Relaxed structures: Fm-3m NaCl(100) on Pnnm RuSb2(010)

5 cells of NaCl(100) on 4 of RuSb2(010), with [031] along [102]; the film is strained by +3.1% and −4.0% in the plane and +0.4% along its normal. The learned potential PET-MAD placed the film on the substrate, for up to three pairs of terminations. DFT then relaxed up to 6 Å on each side of the interface, with the rest of the substrate held and the rest of the film rigid, and the same atoms of each slab alone.

The interface (35 Cl, 35 Na, 28 Ru and 56 Sb atoms), relaxed in r2SCAN+rVV10:
154
Lattice="6.4025 5.9599 0 -6.4025 5.9599 0 0 0 56" pbc="T T F"
Sb -1.602 4.1 6.934
Sb 1.6 4.1 6.934
Sb -1.602 10.06 6.934
Sb 1.6 10.06 6.934
Ru -3.2 5.875 8.072
Ru 0.001 5.875 8.072
Ru 3.203 5.875 8.072
Ru 0.001 11.835 8.072
Sb -1.598 1.877 8.848
Sb 1.603 1.877 8.848
Sb -1.598 7.837 8.848
Sb 1.603 7.837 8.848
Sb -3.203 4.862 10.376
Sb -0.002 4.862 10.376
Sb 3.2 4.862 10.376
Sb -0.002 10.822 10.376
Ru -1.604 2.97 11.29
Ru 1.598 2.97 11.29
Ru -1.604 8.929 11.29
Ru 1.597 8.929 11.29
Sb 0 1.085 12.242
Sb -3.201 7.045 12.242
Sb 0 7.045 12.242
Sb 3.201 7.045 12.242
Sb -1.601 4.065 13.695
Sb 1.601 4.065 13.695
Sb -1.601 10.025 13.695
Sb 1.601 10.025 13.695
Ru 0 0 14.643
Ru -3.201 5.96 14.643
Ru 0 5.96 14.643
Ru 3.201 5.96 14.643
Sb -1.601 1.895 15.591
Sb 1.601 1.895 15.591
Sb -1.601 7.855 15.591
Sb 1.601 7.855 15.591
Sb -3.201 4.875 17.043
Sb 0 4.875 17.043
Sb 3.201 4.875 17.043
Sb 0 10.835 17.043
Ru -1.601 2.98 17.991
Ru 1.601 2.98 17.991
Ru -1.601 8.94 17.991
Ru 1.601 8.94 17.991
Sb 0 1.085 18.939
Sb -3.201 7.045 18.939
Sb 0 7.045 18.939
Sb 3.201 7.045 18.939
Sb -1.601 4.065 20.391
Sb 1.601 4.065 20.391
Sb -1.601 10.025 20.391
Sb 1.601 10.025 20.391
Ru 0 0 21.339
Ru -3.201 5.96 21.339
Ru 0 5.96 21.339
Ru 3.201 5.96 21.339
Sb -1.601 1.895 22.287
Sb 1.601 1.895 22.287
Sb -1.601 7.855 22.287
Sb 1.601 7.855 22.287
Sb -3.201 4.875 23.739
Sb 0 4.875 23.739
Sb 3.201 4.875 23.739
Sb 0 10.835 23.739
Ru -1.602 2.991 24.69
Ru 1.597 2.995 24.683
Ru -1.603 8.949 24.684
Ru 1.601 8.946 24.691
Sb -0.001 1.109 25.613
Sb -3.206 7.072 25.617
Sb -0.004 7.07 25.623
Sb 3.202 7.068 25.621
Sb -1.605 4.059 27.127
Sb 1.592 4.085 27.107
Sb -1.606 10.01 27.11
Sb 1.6 10.01 27.128
Ru -0.009 0.051 27.877
Ru -3.199 6.028 27.893
Ru -0.023 6.044 27.912
Ru 3.208 6.027 27.899
Sb -1.591 1.841 29.041
Sb 1.584 1.851 28.988
Sb 1.6 7.816 29.044
Sb -1.627 7.847 29.056
Cl 3.145 5.703 32.228
Cl 0.58 10.522 32.237
Na -0.712 0.977 32.429
Cl -1.984 3.377 32.423
Cl -0.671 6.869 32.428
Na 1.866 8.12 32.411
Na -1.95 9.277 32.378
Cl 1.883 2.144 32.521
Na 0.602 4.508 32.47
Na -3.263 5.731 32.482
Na 3.14 5.713 35.131
Na 0.579 10.486 35.133
Cl -0.714 0.941 35.185
Na 1.867 2.142 35.234
Na -1.976 3.336 35.194
Cl 0.591 4.529 35.217
Cl -3.27 5.71 35.221
Na -0.702 6.907 35.194
Cl 1.863 8.101 35.171
Cl -1.963 9.303 35.171
Na -0.7 0.948 37.979
Cl 1.861 2.14 37.979
Cl -1.981 3.332 37.979
Na 0.58 4.524 37.979
Na -3.261 5.716 37.979
Cl 3.141 5.716 37.979
Cl -0.7 6.908 37.979
Na 1.861 8.1 37.979
Na -1.981 9.292 37.979
Cl 0.58 10.484 37.979
Cl -0.7 0.948 40.765
Na 1.861 2.14 40.765
Na -1.981 3.332 40.765
Cl 0.58 4.524 40.765
Cl -3.261 5.716 40.765
Na 3.141 5.716 40.765
Na -0.7 6.908 40.765
Cl 1.861 8.1 40.765
Cl -1.981 9.292 40.765
Na 0.58 10.484 40.765
Na -0.7 0.948 43.551
Cl 1.861 2.14 43.551
Cl -1.981 3.332 43.551
Na 0.58 4.524 43.551
Na -3.261 5.716 43.551
Cl 3.141 5.716 43.551
Cl -0.7 6.908 43.551
Na 1.861 8.1 43.551
Na -1.981 9.292 43.551
Cl 0.58 10.484 43.551
Cl -0.7 0.949 46.323
Cl 0.58 4.525 46.323
Cl -3.261 5.717 46.323
Cl 1.861 8.101 46.323
Cl -1.981 9.293 46.323
Na 1.872 2.148 46.355
Na -1.969 3.34 46.355
Na 3.153 5.724 46.355
Na -0.689 6.916 46.355
Na 0.592 10.492 46.355
Na -0.698 0.95 49.066
Na 0.583 4.526 49.066
Na -3.259 5.718 49.066
Na 1.864 8.102 49.066
Na -1.978 9.294 49.066
Cl 1.863 2.141 49.174
Cl -1.979 3.333 49.174
Cl 3.143 5.717 49.174
Cl -0.698 6.909 49.174
Cl 0.582 10.485 49.174

The strained slab of Fm-3m NaCl(100) alone (35 Cl and 35 Na atoms), relaxed in r2SCAN+rVV10:
70
Lattice="6.4025 5.9599 0 -6.4025 5.9599 0 0 0 30.24" pbc="T T F"
Cl 1.85 2.135 6.714
Cl -1.994 3.327 6.715
Cl 3.134 5.71 6.718
Cl -0.71 6.902 6.713
Cl 0.57 10.476 6.718
Na -0.713 0.945 6.826
Na 0.573 4.52 6.826
Na -3.275 5.713 6.83
Na 1.851 8.093 6.824
Na -1.982 9.289 6.821
Na 1.849 2.135 9.524
Na -1.992 3.327 9.525
Na 3.128 5.709 9.521
Na -0.713 6.904 9.525
Na 0.568 10.477 9.521
Cl -0.714 0.942 9.561
Cl 0.567 4.517 9.562
Cl -3.277 5.71 9.562
Cl 1.849 8.093 9.56
Cl -1.992 9.286 9.561
Na -0.713 0.942 12.331
Cl 1.849 2.134 12.331
Cl -1.993 3.325 12.331
Na 0.568 4.517 12.331
Na -3.273 5.709 12.331
Cl 3.129 5.709 12.331
Cl -0.713 6.901 12.331
Na 1.849 8.093 12.331
Na -1.993 9.285 12.331
Cl 0.568 10.477 12.331
Cl -0.713 0.942 15.118
Na 1.849 2.134 15.118
Na -1.993 3.325 15.118
Cl 0.568 4.517 15.118
Cl -3.273 5.709 15.118
Na 3.129 5.709 15.118
Na -0.713 6.901 15.118
Cl 1.849 8.093 15.118
Cl -1.993 9.285 15.118
Na 0.568 10.477 15.118
Na -0.713 0.942 17.904
Cl 1.849 2.134 17.904
Cl -1.993 3.325 17.904
Na 0.568 4.517 17.904
Na -3.273 5.709 17.904
Cl 3.129 5.709 17.904
Cl -0.713 6.901 17.904
Na 1.849 8.093 17.904
Na -1.993 9.285 17.904
Cl 0.568 10.477 17.904
Cl -0.713 0.943 20.676
Na 1.86 2.142 20.707
Na -1.982 3.334 20.707
Cl 0.568 4.518 20.676
Cl -3.273 5.71 20.676
Na 3.14 5.718 20.707
Na -0.701 6.91 20.707
Cl 1.849 8.094 20.676
Cl -1.993 9.286 20.676
Na 0.579 10.486 20.707
Na -0.71 0.944 23.419
Na 0.571 4.52 23.419
Na -3.271 5.712 23.419
Na 1.851 8.096 23.419
Na -1.99 9.288 23.419
Cl 1.85 2.135 23.527
Cl -1.991 3.326 23.527
Cl 3.131 5.71 23.527
Cl -0.711 6.902 23.527
Cl 0.57 10.478 23.527
